Relaxed structures from a DFT study of an adlayer of atomic N on Si-terminated MnP-type RhSi(011) (axes b < a < c)

They can include metastable forms and reference structures, such as a clean host or a free molecule. Learned potentials proposed many of the starting structures, and made any amorphous part.

A slab (N8Rh48Si48), relaxed in rev-vdW-DF2 with the first 48 atoms held:
104
Lattice="13.2151 0 0 -5.5688 11.9845 0 0 0 22.5" pbc="T T F"
Si 12.645 1.027 6
Si 5.431 1.414 6
Si 7.949 4.023 6
Si 0.735 4.41 6
Si 3.253 7.019 6
Si 9.255 7.406 6
Si -1.443 10.016 6
Si 4.559 10.403 6
Rh 10.353 0.718 6.726
Rh 1.421 2.201 6.726
Rh 5.657 3.714 6.726
Rh 9.94 5.197 6.726
Rh 0.961 6.71 6.726
Rh 5.244 8.194 6.726
Rh -3.735 9.707 6.726
Rh 0.548 11.19 6.726
Rh 3.475 0.243 6.992
Rh 7.711 1.756 6.992
Rh -1.221 3.239 6.992
Rh 3.015 4.752 6.992
Rh 7.298 6.235 6.992
Rh -1.681 7.748 6.992
Rh 2.602 9.231 6.992
Rh 6.838 10.744 6.992
Si 3.701 2.543 7.718
Si 9.702 2.93 7.718
Si -0.995 5.539 7.718
Si 5.006 5.926 7.718
Si 7.524 8.535 7.718
Si 0.31 8.922 7.718
Si 2.828 11.531 7.718
Si -4.386 11.918 7.718
Si 0.161 2.173 8.795
Si 6.162 2.559 8.795
Si 8.68 5.169 8.795
Si 1.466 5.556 8.795
Si 3.984 8.165 8.795
Si -3.23 8.552 8.795
Si -0.712 11.161 8.795
Si 5.289 11.548 8.795
Rh 6.848 0.35 9.521
Rh 11.084 1.863 9.521
Rh 2.152 3.346 9.521
Rh 6.388 4.859 9.521
Rh -2.544 6.343 9.521
Rh 1.692 7.856 9.521
Rh 5.975 9.339 9.521
Rh -3.004 10.852 9.521
Rh 4.247 1.381 9.69
Rh 8.45 2.971 9.679
Rh 3.777 5.965 9.736
Rh -0.944 8.915 9.743
Rh 3.367 10.394 9.739
Rh 7.583 11.912 9.742
Rh -0.494 4.381 9.753
Rh 8.045 7.407 9.766
Si 9.13 0.748 10.395
Si 1.928 1.101 10.442
Si 4.397 3.777 10.386
Si -0.265 6.697 10.482
Si 1.071 10.063 10.476
Si 10.418 4.075 10.571
Si 5.802 7.056 10.572
Si 8.213 9.688 10.586
Si 9.48 6.528 11.635
Si -2.435 9.729 11.596
Si 11.733 0.844 11.673
Si 0.93 3.469 11.692
Si 6.839 3.845 11.74
Si 2.354 6.826 11.654
Si 4.754 9.355 11.674
Si 5.76 0.307 11.853
Rh 7.69 1.696 11.978
Rh 3.321 0.08 12.051
Rh 4.822 2.393 12.145
Rh 2.993 4.634 12.145
Rh 2.413 9.119 12.214
Rh -1.392 3.211 12.317
Rh -1.67 7.557 12.277
Rh 6.912 10.648 12.328
Rh 4.188 11.537 12.273
Rh 7.256 6.276 12.371
Rh -0.237 9.976 12.435
Rh 0.739 1.152 12.489
Rh 0.317 5.644 12.484
Rh 4.572 7.103 12.546
Rh 9.191 4.215 12.633
Rh 8.933 8.709 12.677
Si -2.012 5.368 13.107
Si 0.603 7.895 13.13
N 10.898 1.334 13.171
N 1.735 2.905 13.183
N 5.534 8.97 13.237
N 6.504 4.647 13.314
Si -4.08 10.966 13.337
N 0.587 11.485 13.43
Si 9.382 2.026 13.608
Si 4.797 4.333 13.623
Si 2.278 11.792 13.65
Si 3.056 1.948 13.747
Si 6.918 8.115 13.726
N 2.342 0.345 14.034
N 4.401 2.815 14.373
N 8.291 1.149 14.593

A slab (N8Rh48Si48), relaxed in rev-vdW-DF2 with the first 48 atoms held:
104
Lattice="13.2151 0 0 -5.5688 11.9845 0 0 0 22.5" pbc="T T F"
Si 12.645 1.027 6
Si 5.431 1.414 6
Si 7.949 4.023 6
Si 0.735 4.41 6
Si 3.253 7.019 6
Si 9.255 7.406 6
Si -1.443 10.016 6
Si 4.559 10.403 6
Rh 10.353 0.718 6.726
Rh 1.421 2.201 6.726
Rh 5.657 3.714 6.726
Rh 9.94 5.197 6.726
Rh 0.961 6.71 6.726
Rh 5.244 8.194 6.726
Rh -3.735 9.707 6.726
Rh 0.548 11.19 6.726
Rh 3.475 0.243 6.992
Rh 7.711 1.756 6.992
Rh -1.221 3.239 6.992
Rh 3.015 4.752 6.992
Rh 7.298 6.235 6.992
Rh -1.681 7.748 6.992
Rh 2.602 9.231 6.992
Rh 6.838 10.744 6.992
Si 3.701 2.543 7.718
Si 9.702 2.93 7.718
Si -0.995 5.539 7.718
Si 5.006 5.926 7.718
Si 7.524 8.535 7.718
Si 0.31 8.922 7.718
Si 2.828 11.531 7.718
Si -4.386 11.918 7.718
Si 0.161 2.173 8.795
Si 6.162 2.559 8.795
Si 8.68 5.169 8.795
Si 1.466 5.556 8.795
Si 3.984 8.165 8.795
Si -3.23 8.552 8.795
Si -0.712 11.161 8.795
Si 5.289 11.548 8.795
Rh 6.848 0.35 9.521
Rh 11.084 1.863 9.521
Rh 2.152 3.346 9.521
Rh 6.388 4.859 9.521
Rh -2.544 6.343 9.521
Rh 1.692 7.856 9.521
Rh 5.975 9.339 9.521
Rh -3.004 10.852 9.521
Rh 8.426 2.939 9.723
Rh -0.448 4.41 9.689
Rh 3.748 5.943 9.717
Rh 4.248 1.407 9.754
Rh 8.062 7.409 9.758
Rh -0.938 8.928 9.808
Rh 3.37 10.401 9.757
Rh 7.584 11.907 9.77
Si 9.166 0.705 10.444
Si 4.389 3.761 10.443
Si 10.496 4.096 10.38
Si 1.944 1.085 10.454
Si -0.306 6.705 10.523
Si 5.749 7.1 10.468
Si 1.087 10.05 10.525
Si 8.228 9.681 10.605
Si 5.634 0.392 11.607
Si 6.845 3.732 11.593
Si 2.255 6.822 11.631
Si 11.757 0.8 11.711
Si 0.968 3.479 11.672
Si 9.437 6.418 11.683
Si -2.438 9.717 11.705
Si 4.81 9.372 11.797
Rh -1.295 3.168 12.024
Rh 7.709 1.54 12.086
Rh 7.136 6.04 12.079
Rh 3.332 0.109 12.174
Rh 9.108 4.001 12.222
Rh 2.982 4.654 12.182
Rh 4.955 2.558 12.324
Rh 2.441 9.162 12.318
Rh -1.76 7.521 12.367
Rh 6.853 10.571 12.354
Rh 0.789 1.099 12.506
Rh 0.277 5.657 12.516
Rh 4.487 7.024 12.462
Rh 4.145 11.578 12.48
Rh -0.139 10.181 12.575
Rh 8.836 8.64 12.664
Si 0.504 7.93 13.091
N 10.93 1.119 13.243
N 1.732 2.913 13.168
N 5.549 8.727 13.326
Si 1.858 11.376 13.297
Si -2.128 4.925 13.375
Si -4.108 10.916 13.405
Si 9.571 2.097 13.65
Si 3.06 2.019 13.809
Si 4.694 4.482 13.761
Si 6.684 7.505 13.85
N 5.716 5.899 13.937
N 8.389 0.72 13.991
N 2.287 0.386 14.059
N 10.02 3.726 14.166
N 4.262 3.001 14.594

A slab (N12Rh48Si48), relaxed in rev-vdW-DF2 with the first 48 atoms held:
108
Lattice="13.2151 0 0 -5.5688 11.9845 0 0 0 22.5" pbc="T T F"
Si 12.645 1.027 6
Si 5.431 1.414 6
Si 7.949 4.023 6
Si 0.735 4.41 6
Si 3.253 7.019 6
Si 9.255 7.406 6
Si -1.443 10.016 6
Si 4.559 10.403 6
Rh 10.353 0.718 6.726
Rh 1.421 2.201 6.726
Rh 5.657 3.714 6.726
Rh 9.94 5.197 6.726
Rh 0.961 6.71 6.726
Rh 5.244 8.194 6.726
Rh -3.735 9.707 6.726
Rh 0.548 11.19 6.726
Rh 3.475 0.243 6.992
Rh 7.711 1.756 6.992
Rh -1.221 3.239 6.992
Rh 3.015 4.752 6.992
Rh 7.298 6.235 6.992
Rh -1.681 7.748 6.992
Rh 2.602 9.231 6.992
Rh 6.838 10.744 6.992
Si 3.701 2.543 7.718
Si 9.702 2.93 7.718
Si -0.995 5.539 7.718
Si 5.006 5.926 7.718
Si 7.524 8.535 7.718
Si 0.31 8.922 7.718
Si 2.828 11.531 7.718
Si -4.386 11.918 7.718
Si 0.161 2.173 8.795
Si 6.162 2.559 8.795
Si 8.68 5.169 8.795
Si 1.466 5.556 8.795
Si 3.984 8.165 8.795
Si -3.23 8.552 8.795
Si -0.712 11.161 8.795
Si 5.289 11.548 8.795
Rh 6.848 0.35 9.521
Rh 11.084 1.863 9.521
Rh 2.152 3.346 9.521
Rh 6.388 4.859 9.521
Rh -2.544 6.343 9.521
Rh 1.692 7.856 9.521
Rh 5.975 9.339 9.521
Rh -3.004 10.852 9.521
Rh -0.498 4.413 9.631
Rh 3.73 5.92 9.706
Rh 3.373 10.403 9.714
Rh 4.233 1.391 9.751
Rh 8.443 2.916 9.834
Rh 8.08 7.386 9.758
Rh -0.957 8.93 9.764
Rh 7.587 11.946 9.838
Si 4.406 3.703 10.441
Si -0.222 6.7 10.429
Si 5.774 7.067 10.399
Si 1.118 10.078 10.417
Si 10.501 4.029 10.454
Si 8.248 9.722 10.484
Si 9.157 0.688 10.563
Si 1.944 1.085 10.673
Rh -0.016 2.448 11.362
Si 5.658 0.336 11.645
Si 9.504 6.272 11.646
Si 6.981 3.654 11.66
Si 4.767 9.43 11.735
Si -2.542 9.66 11.671
Si 11.777 0.617 11.863
Si 2.035 6.629 11.88
Rh 0.339 4.982 12.066
Rh 7.094 6.01 12.099
Rh -1.625 7.404 12.142
Rh 2.494 9.167 12.128
Rh -2.175 11.958 12.115
Rh 4.364 7.091 12.218
Rh 7.623 1.392 12.283
Rh 3.124 4.519 12.268
Rh 8.802 8.415 12.339
Rh -0.252 9.966 12.285
Rh 6.804 10.377 12.258
Rh 5.032 2.588 12.373
Rh 9.328 4.09 12.413
Rh 4.073 11.601 12.633
Si 11.38 2.882 12.938
Rh 0.783 0.506 12.999
Si 1.551 3.103 13.051
N 10.836 1.289 13.194
N 1.631 7.649 13.221
N 5.584 8.65 13.166
Si 5.289 5.368 13.551
Si -1.25 5.587 13.61
Si 1.589 10.628 13.708
N 7.95 0.162 13.8
N 4.488 3.885 13.781
N 10.927 4.246 13.89
Si 6.844 7.738 13.937
Si 0.177 8.205 13.964
Si 8.414 10.073 14.03
N 1.736 1.911 14.235
Si 2.805 0.521 14.328
N 6.573 6.108 14.384
N -1.051 7.093 14.382
N 0.344 9.814 14.573
N 8.097 8.568 14.719
N -3.967 11.339 14.697

A slab (N12Rh48Si48), relaxed in rev-vdW-DF2 with the first 48 atoms held:
108
Lattice="13.2151 0 0 -5.5688 11.9845 0 0 0 22.5" pbc="T T F"
Si 12.645 1.027 6
Si 5.431 1.414 6
Si 7.949 4.023 6
Si 0.735 4.41 6
Si 3.253 7.019 6
Si 9.255 7.406 6
Si -1.443 10.016 6
Si 4.559 10.403 6
Rh 10.353 0.718 6.726
Rh 1.421 2.201 6.726
Rh 5.657 3.714 6.726
Rh 9.94 5.197 6.726
Rh 0.961 6.71 6.726
Rh 5.244 8.194 6.726
Rh -3.735 9.707 6.726
Rh 0.548 11.19 6.726
Rh 3.475 0.243 6.992
Rh 7.711 1.756 6.992
Rh -1.221 3.239 6.992
Rh 3.015 4.752 6.992
Rh 7.298 6.235 6.992
Rh -1.681 7.748 6.992
Rh 2.602 9.231 6.992
Rh 6.838 10.744 6.992
Si 3.701 2.543 7.718
Si 9.702 2.93 7.718
Si -0.995 5.539 7.718
Si 5.006 5.926 7.718
Si 7.524 8.535 7.718
Si 0.31 8.922 7.718
Si 2.828 11.531 7.718
Si -4.386 11.918 7.718
Si 0.161 2.173 8.795
Si 6.162 2.559 8.795
Si 8.68 5.169 8.795
Si 1.466 5.556 8.795
Si 3.984 8.165 8.795
Si -3.23 8.552 8.795
Si -0.712 11.161 8.795
Si 5.289 11.548 8.795
Rh 6.848 0.35 9.521
Rh 11.084 1.863 9.521
Rh 2.152 3.346 9.521
Rh 6.388 4.859 9.521
Rh -2.544 6.343 9.521
Rh 1.692 7.856 9.521
Rh 5.975 9.339 9.521
Rh -3.004 10.852 9.521
Rh 8.459 2.927 9.749
Rh 3.759 5.926 9.652
Rh -0.982 8.92 9.67
Rh 3.365 10.418 9.732
Rh 4.231 1.385 9.764
Rh -0.451 4.398 9.805
Rh 8.022 7.362 9.752
Rh 7.597 11.971 9.763
Si 4.439 3.692 10.422
Si 8.205 9.762 10.437
Si 1.078 10.088 10.406
Si 9.122 0.736 10.507
Si -0.254 6.716 10.456
Si 1.999 1.056 10.558
Si 10.467 4.042 10.565
Si 5.723 7.072 10.579
Si 0.866 3.261 11.626
Si 7.011 3.798 11.6
Si 9.372 6.329 11.581
Si 11.685 0.886 11.671
Si 2.291 6.946 11.705
Si 4.732 9.507 11.657
Si 5.66 0.318 11.804
Si -2.792 9.775 11.869
Rh -1.8 7.512 12.05
Rh 3.367 4.943 12.104
Rh 2.442 9.223 12.123
Rh -0.487 9.97 12.116
Rh 6.758 10.649 12.158
Rh 7.79 1.682 12.296
Rh 5.039 2.554 12.338
Rh 8.505 8.361 12.256
Rh -1.405 3.204 12.403
Rh 7.059 6.085 12.39
Rh 3.338 0.308 12.465
Rh 0.769 1.051 12.539
Rh 0.188 5.61 12.511
Rh 4.135 11.71 12.5
Rh 9.249 4.237 12.642
Rh 4.565 7.31 12.601
N 1.663 4.13 12.922
N 6.189 4.182 13.124
Si 9.953 1.956 13.175
N 1.409 7.335 13.177
N 5.572 9.117 13.219
N 6.675 0.334 13.302
N -3.15 10.748 13.338
Si -2.032 5.44 13.351
Si 1.382 10.63 13.624
N 2.324 1.621 13.681
Si -0.034 8.109 13.715
Si -4.784 10.323 13.747
Si 2.925 3.244 13.814
Si 5.013 5.094 13.994
Si 6.736 8.078 13.968
N -1.235 6.837 14.059
N 5.907 6.579 14.29
N 0.144 9.69 14.37
N 8.112 8.866 14.602
N 3.876 4.184 14.855

A slab (N12Rh48Si48), relaxed in rev-vdW-DF2 with the first 48 atoms held:
108
Lattice="13.2151 0 0 -5.5688 11.9845 0 0 0 22.5" pbc="T T F"
Si 12.645 1.027 6
Si 5.431 1.414 6
Si 7.949 4.023 6
Si 0.735 4.41 6
Si 3.253 7.019 6
Si 9.255 7.406 6
Si -1.443 10.016 6
Si 4.559 10.403 6
Rh 10.353 0.718 6.726
Rh 1.421 2.201 6.726
Rh 5.657 3.714 6.726
Rh 9.94 5.197 6.726
Rh 0.961 6.71 6.726
Rh 5.244 8.194 6.726
Rh -3.735 9.707 6.726
Rh 0.548 11.19 6.726
Rh 3.475 0.243 6.992
Rh 7.711 1.756 6.992
Rh -1.221 3.239 6.992
Rh 3.015 4.752 6.992
Rh 7.298 6.235 6.992
Rh -1.681 7.748 6.992
Rh 2.602 9.231 6.992
Rh 6.838 10.744 6.992
Si 3.701 2.543 7.718
Si 9.702 2.93 7.718
Si -0.995 5.539 7.718
Si 5.006 5.926 7.718
Si 7.524 8.535 7.718
Si 0.31 8.922 7.718
Si 2.828 11.531 7.718
Si -4.386 11.918 7.718
Si 0.161 2.173 8.795
Si 6.162 2.559 8.795
Si 8.68 5.169 8.795
Si 1.466 5.556 8.795
Si 3.984 8.165 8.795
Si -3.23 8.552 8.795
Si -0.712 11.161 8.795
Si 5.289 11.548 8.795
Rh 6.848 0.35 9.521
Rh 11.084 1.863 9.521
Rh 2.152 3.346 9.521
Rh 6.388 4.859 9.521
Rh -2.544 6.343 9.521
Rh 1.692 7.856 9.521
Rh 5.975 9.339 9.521
Rh -3.004 10.852 9.521
Rh -0.433 4.407 9.682
Rh 3.735 5.903 9.749
Rh -0.968 8.925 9.748
Rh 3.372 10.421 9.744
Rh 7.567 11.943 9.691
Rh 4.256 1.413 9.753
Rh 8.416 2.922 9.796
Rh 8.088 7.406 9.75
Si 1.94 1.075 10.437
Si 10.485 4.072 10.393
Si -0.276 6.718 10.416
Si 5.781 7.075 10.393
Si 8.205 9.766 10.423
Si 1.106 10.086 10.431
Si 9.116 0.714 10.591
Si 4.394 3.693 10.58
Si 9.453 6.361 11.621
Si -2.534 9.664 11.616
Si 5.675 0.339 11.68
Si 6.854 3.686 11.687
Si 2.248 6.739 11.707
Si 1.067 3.304 11.756
Si 4.755 9.45 11.772
Si 11.542 0.896 12.029
Rh -2.222 11.977 12.028
Rh -1.335 3.27 12.08
Rh 7.108 6.086 12.106
Rh 2.452 9.071 12.112
Rh 6.751 10.629 12.102
Rh -1.721 7.412 12.167
Rh 9.119 4.123 12.278
Rh 0.382 5.47 12.258
Rh 4.465 7.098 12.291
Rh 8.749 8.536 12.3
Rh -0.281 9.935 12.276
Rh 0.643 0.973 12.409
Rh 7.69 1.528 12.381
Rh 3.112 4.559 12.395
Rh 4.928 2.492 12.552
Rh 3.972 11.537 12.639
N 1.38 7.258 13.177
N 5.526 8.702 13.201
N 1.65 2.646 13.309
N 10.698 0.93 13.633
Si 9.98 2.497 13.618
Si -1.577 5.467 13.617
Si 5.498 5.52 13.691
Si -4.738 10.547 13.672
Si 1.526 10.518 13.699
N 7.84 0.058 13.805
Si 2.826 1.45 13.765
N 4.541 4.117 13.817
Si 0.008 8.013 13.908
Si 6.935 8.013 13.932
N -3.719 11.917 13.92
N 10.721 4.049 14.003
N -1.283 6.97 14.421
N 6.751 6.386 14.48
N 8.169 9.08 14.513
N 0.3 9.61 14.505

A slab (N12Rh48Si48), relaxed in rev-vdW-DF2 with the first 48 atoms held:
108
Lattice="13.2151 0 0 -5.5688 11.9845 0 0 0 22.5" pbc="T T F"
Si 12.645 1.027 6
Si 5.431 1.414 6
Si 7.949 4.023 6
Si 0.735 4.41 6
Si 3.253 7.019 6
Si 9.255 7.406 6
Si -1.443 10.016 6
Si 4.559 10.403 6
Rh 10.353 0.718 6.726
Rh 1.421 2.201 6.726
Rh 5.657 3.714 6.726
Rh 9.94 5.197 6.726
Rh 0.961 6.71 6.726
Rh 5.244 8.194 6.726
Rh -3.735 9.707 6.726
Rh 0.548 11.19 6.726
Rh 3.475 0.243 6.992
Rh 7.711 1.756 6.992
Rh -1.221 3.239 6.992
Rh 3.015 4.752 6.992
Rh 7.298 6.235 6.992
Rh -1.681 7.748 6.992
Rh 2.602 9.231 6.992
Rh 6.838 10.744 6.992
Si 3.701 2.543 7.718
Si 9.702 2.93 7.718
Si -0.995 5.539 7.718
Si 5.006 5.926 7.718
Si 7.524 8.535 7.718
Si 0.31 8.922 7.718
Si 2.828 11.531 7.718
Si -4.386 11.918 7.718
Si 0.161 2.173 8.795
Si 6.162 2.559 8.795
Si 8.68 5.169 8.795
Si 1.466 5.556 8.795
Si 3.984 8.165 8.795
Si -3.23 8.552 8.795
Si -0.712 11.161 8.795
Si 5.289 11.548 8.795
Rh 6.848 0.35 9.521
Rh 11.084 1.863 9.521
Rh 2.152 3.346 9.521
Rh 6.388 4.859 9.521
Rh -2.544 6.343 9.521
Rh 1.692 7.856 9.521
Rh 5.975 9.339 9.521
Rh -3.004 10.852 9.521
Rh -0.457 4.438 9.613
Rh 4.214 1.375 9.748
Rh 3.753 5.927 9.749
Rh 8.079 7.398 9.739
Rh -0.959 8.916 9.738
Rh 3.386 10.429 9.713
Rh 7.592 11.971 9.75
Rh 8.454 2.945 9.858
Si -0.261 6.685 10.424
Si 8.229 9.765 10.392
Si 1.113 10.074 10.392
Si 4.448 3.658 10.531
Si 5.743 7.113 10.465
Si 9.171 0.699 10.572
Si 1.94 1.073 10.565
Si 10.553 4 10.581
Si 5.616 0.264 11.595
Rh -0.634 2.768 11.568
Si 9.486 6.296 11.593
Si -2.511 9.649 11.588
Si 6.983 3.671 11.748
Si 2.184 6.775 11.689
Si 4.813 9.392 11.915
Rh 2.514 9.107 12.032
Rh 7.161 6.192 12.103
Rh -1.696 7.404 12.12
Rh 6.808 10.527 12.136
Rh -2.2 11.94 12.146
Si 11.734 0.718 12.168
Rh 7.57 1.342 12.227
Rh 0.392 5.265 12.228
Rh 8.774 8.471 12.249
Si 1.536 3.082 12.318
Rh 3.187 4.63 12.258
Rh -0.243 9.912 12.266
Rh 4.972 2.38 12.444
Rh 4.423 7.065 12.406
Rh 9.216 4.161 12.452
Rh 0.927 0.874 12.732
Rh 4.033 11.582 12.658
N 1.357 7.03 13.204
Si 11.018 2.862 13.253
N 6.321 3.526 13.422
N 5.523 8.624 13.373
N 10.681 1.208 13.51
Si 1.648 10.539 13.62
N 4.216 5.469 13.689
Si -1.434 5.596 13.682
Si -4.637 10.382 13.683
N 7.881 0.114 13.785
Si 5.87 5.118 13.851
Si 6.989 7.918 13.948
Si 0.115 8.015 13.865
N -3.38 11.53 13.964
N 10.742 4.312 14.114
Si 2.935 1.104 14.24
N 6.989 6.264 14.387
N -1.27 7.141 14.39
N 0.47 9.601 14.441
N 8.282 8.913 14.496

A slab (N16Rh48Si48), relaxed in rev-vdW-DF2 with the first 48 atoms held:
112
Lattice="13.2151 0 0 -5.5688 11.9845 0 0 0 22.5" pbc="T T F"
Si 12.645 1.027 6
Si 5.431 1.414 6
Si 7.949 4.023 6
Si 0.735 4.41 6
Si 3.253 7.019 6
Si 9.255 7.406 6
Si -1.443 10.016 6
Si 4.559 10.403 6
Rh 10.353 0.718 6.726
Rh 1.421 2.201 6.726
Rh 5.657 3.714 6.726
Rh 9.94 5.197 6.726
Rh 0.961 6.71 6.726
Rh 5.244 8.194 6.726
Rh -3.735 9.707 6.726
Rh 0.548 11.19 6.726
Rh 3.475 0.243 6.992
Rh 7.711 1.756 6.992
Rh -1.221 3.239 6.992
Rh 3.015 4.752 6.992
Rh 7.298 6.235 6.992
Rh -1.681 7.748 6.992
Rh 2.602 9.231 6.992
Rh 6.838 10.744 6.992
Si 3.701 2.543 7.718
Si 9.702 2.93 7.718
Si -0.995 5.539 7.718
Si 5.006 5.926 7.718
Si 7.524 8.535 7.718
Si 0.31 8.922 7.718
Si 2.828 11.531 7.718
Si -4.386 11.918 7.718
Si 0.161 2.173 8.795
Si 6.162 2.559 8.795
Si 8.68 5.169 8.795
Si 1.466 5.556 8.795
Si 3.984 8.165 8.795
Si -3.23 8.552 8.795
Si -0.712 11.161 8.795
Si 5.289 11.548 8.795
Rh 6.848 0.35 9.521
Rh 11.084 1.863 9.521
Rh 2.152 3.346 9.521
Rh 6.388 4.859 9.521
Rh -2.544 6.343 9.521
Rh 1.692 7.856 9.521
Rh 5.975 9.339 9.521
Rh -3.004 10.852 9.521
Rh 4.223 1.411 9.681
Rh 8.475 2.952 9.741
Rh -0.487 4.392 9.744
Rh 8.079 7.42 9.719
Rh -0.933 8.98 9.717
Rh 3.35 10.35 9.721
Rh 3.748 5.91 9.751
Rh 7.548 11.903 9.777
Si 9.119 0.73 10.413
Si -0.303 6.756 10.438
Si 5.829 7.064 10.44
Si 1.908 1.067 10.463
Si 8.27 9.701 10.541
Si 1.082 10.053 10.545
Si 4.414 3.692 10.553
Si 10.451 4.089 10.606
Si 5.679 0.562 11.624
Si 0.931 3.329 11.569
Si 7.002 3.836 11.575
Si 2.198 6.674 11.603
Si 4.718 9.175 11.615
Si 11.455 0.563 11.672
Si 9.559 6.587 11.792
Si -2.494 10.029 11.958
Rh 3.426 0.453 12.127
Rh 7.74 1.627 12.133
Rh 7.237 6.153 12.092
Rh -1.63 7.834 12.124
Rh 6.677 10.381 12.198
Rh 3.877 11.259 12.219
Rh 2.992 4.505 12.285
Rh 0.245 5.47 12.296
Rh 4.427 6.909 12.28
Rh 2.337 9.005 12.315
Rh 0.487 1.094 12.385
Rh -1.357 3.289 12.358
Rh -0.158 10.277 12.512
Rh 5.114 2.708 12.56
Rh 9.155 4.022 12.631
Rh 8.666 8.625 12.617
N 6.527 0.086 13.145
N 1.603 2.899 13.127
N 6.346 4.367 13.147
N 1.347 7.12 13.105
N 11.454 1.451 13.241
N 9.726 5.785 13.402
N -3.44 10.041 13.5
N 8.812 2.415 13.664
N -0.925 4.626 13.733
Si 6.241 7.566 13.686
N 6.93 9.129 13.746
Si 9.847 1.044 13.787
Si -1.848 6.07 13.841
Si 0.193 8.172 13.822
Si -3.769 11.713 13.755
Si 3.005 2.263 13.872
Si 4.96 5.07 13.889
Si 2.112 11.013 13.873
N 3.917 3.72 14.21
N 1.184 9.575 14.19
N -1.225 7.51 14.493
N 3.585 11.629 14.498
N 2.897 0.729 14.601
N 5.164 6.602 14.619

A slab (N16Rh48Si48), relaxed in rev-vdW-DF2 with the first 48 atoms held:
112
Lattice="13.2151 0 0 -5.5688 11.9845 0 0 0 22.5" pbc="T T F"
Si 12.645 1.027 6
Si 5.431 1.414 6
Si 7.949 4.023 6
Si 0.735 4.41 6
Si 3.253 7.019 6
Si 9.255 7.406 6
Si -1.443 10.016 6
Si 4.559 10.403 6
Rh 10.353 0.718 6.726
Rh 1.421 2.201 6.726
Rh 5.657 3.714 6.726
Rh 9.94 5.197 6.726
Rh 0.961 6.71 6.726
Rh 5.244 8.194 6.726
Rh -3.735 9.707 6.726
Rh 0.548 11.19 6.726
Rh 3.475 0.243 6.992
Rh 7.711 1.756 6.992
Rh -1.221 3.239 6.992
Rh 3.015 4.752 6.992
Rh 7.298 6.235 6.992
Rh -1.681 7.748 6.992
Rh 2.602 9.231 6.992
Rh 6.838 10.744 6.992
Si 3.701 2.543 7.718
Si 9.702 2.93 7.718
Si -0.995 5.539 7.718
Si 5.006 5.926 7.718
Si 7.524 8.535 7.718
Si 0.31 8.922 7.718
Si 2.828 11.531 7.718
Si -4.386 11.918 7.718
Si 0.161 2.173 8.795
Si 6.162 2.559 8.795
Si 8.68 5.169 8.795
Si 1.466 5.556 8.795
Si 3.984 8.165 8.795
Si -3.23 8.552 8.795
Si -0.712 11.161 8.795
Si 5.289 11.548 8.795
Rh 6.848 0.35 9.521
Rh 11.084 1.863 9.521
Rh 2.152 3.346 9.521
Rh 6.388 4.859 9.521
Rh -2.544 6.343 9.521
Rh 1.692 7.856 9.521
Rh 5.975 9.339 9.521
Rh -3.004 10.852 9.521
Rh 3.749 5.953 9.631
Rh 8.057 7.356 9.719
Rh 3.367 10.404 9.727
Rh 4.216 1.407 9.794
Rh 8.45 2.943 9.752
Rh -0.471 4.346 9.753
Rh -0.945 8.952 9.758
Rh 7.578 11.924 9.751
Si 4.409 3.743 10.39
Si -0.247 6.695 10.428
Si 9.126 0.736 10.456
Si 5.734 7.085 10.459
Si 8.238 9.714 10.459
Si 1.063 10.076 10.463
Si 1.936 1.061 10.563
Si 10.482 4.028 10.606
Si 5.565 0.418 11.595
Si 6.861 3.753 11.595
Si 9.458 6.13 11.627
Si 11.625 0.853 11.716
Si 0.793 3.055 11.673
Si 4.758 9.393 11.655
Si 2.264 6.996 11.832
Si -2.566 9.647 11.816
Rh 3.163 4.848 12.012
Rh 7.602 1.578 12.145
Rh 7.039 6.003 12.13
Rh -1.721 7.444 12.089
Rh 8.652 8.245 12.228
Rh 2.465 9.313 12.172
Rh 6.789 10.523 12.192
Rh 3.293 0.092 12.291
Rh 4.933 2.579 12.35
Rh 0.26 5.34 12.313
Rh 11.723 3.144 12.436
Rh -0.246 10.129 12.414
Rh 4.088 11.558 12.375
Rh 4.561 7.178 12.491
Rh 0.675 0.789 12.561
Rh 9.108 3.93 12.552
N 1.693 3.802 12.999
N 6.391 0.008 13.107
N 10.759 1.254 13.242
N 5.691 8.893 13.162
N 1.308 6.835 13.286
N -2.8 10.389 13.409
Si 5.052 4.939 13.517
Si 2.938 2.821 13.713
Si -1.586 5.734 13.685
N 2.395 1.208 13.777
Si 6.845 7.778 13.839
Si 0.164 7.99 13.818
N 7.723 11.283 13.797
N 8.245 2.576 13.868
N 10.682 4.326 13.869
Si 1.916 10.908 13.891
Si -4.39 9.988 13.958
Si 9.265 1.234 14.113
N 6.026 6.241 14.147
N 0.923 9.494 14.167
N 4.397 3.549 14.322
N -1.296 7.273 14.411
N 8.273 8.458 14.494
N 3.23 11.664 14.65
